Crystal record: HfMoNi6 (P-6m2)

HfMoNi6 was built from HfTaNi6 (P-6m2; itself a constructed crystal) by replacing Ta by Mo.

Structure relaxed by r2SCAN in our DFT code. Relaxed separately: the hybrid HSE06 (our DFT code) and PBEsol (our DFT code).

Computing times, on virtual CPUs of a shared AMD EPYC server
Method | k-points | One run
r2SCAN (our DFT code) | 8×8×9 | 83 s on 1 CPU
PBEsol (our DFT code) | 8×8×9 | 42 s on 1 CPU
MS1 (VASP) | 8×8×9 | not given
r2SCAN+rVV10 (our DFT code) | 8×8×9 | 44 s on 1 CPU
HSE06 (our DFT code) | 7×7×7 | 50 s on 6 CPUs
One run is the wall time to compute the 8-atom cell from scratch, at fixed geometry with those k-points, plus any analysis of its bands, orbitals and charges, which differs between methods.

The properties listed below are for a state with no moment on Ni. The resistivity is only the part that phonons cause in a perfect, ordered crystal, by the Boltzmann equation with harmonic phonons and no thermal expansion. In tests, half of 74 compounds measured 1.1 to 2 times r2SCAN's value, or 1.2 to 2.1 times PBEsol's, in part from their defects. A quarter measured more, carbides often several times as much, and a few about a third less than was computed. Spin-orbit coupling is left out, and can matter with Hf: in tests with Ta, W, Re, Ir and Pt, leaving it out put the resistivity 4 to 36% low. The mean over directions is the inverse of the mean conductivity, and is near a polycrystal's value. HSE06 tends to make a metal's bands too wide and its moments too large, so a GGA is often nearer to measurement.

The crystal is hexagonal (P-6m2). Its primitive cell in extended XYZ format, in Å:
8
Lattice="5.1094 0 0 -2.5547 4.4249 0 0 0 4.263" pbc="T T T"
Ni 1.279 2.211 0
Ni 3.83 2.211 0
Ni 2.555 0.002 0
Ni 3.762 0.778 2.131
Ni 1.348 0.778 2.131
Ni 2.555 2.869 2.131
Hf 0 0 0
Mo 0 2.95 2.131

At 0 K, r2SCAN finds no imaginary vibration in a supercell of 96 atoms.

Formation energy (eV/atom): r2SCAN gives −0.237, HSE06 gives −0.160, PBEsol gives −0.295
Volume per atom (Å³): r2SCAN gives 12.05, HSE06 gives 11.99, PBEsol gives 11.92
Resistivity from phonons at 300 K (mean over directions), in μΩ cm: r2SCAN gives 29.4, PBEsol gives 28.5
Bulk modulus (GPa): HSE06 gives 222, PBEsol gives 229

It has no band gap in r2SCAN, and the states at the Fermi level are mainly Ni d and Mo d. It has none in HSE06 either.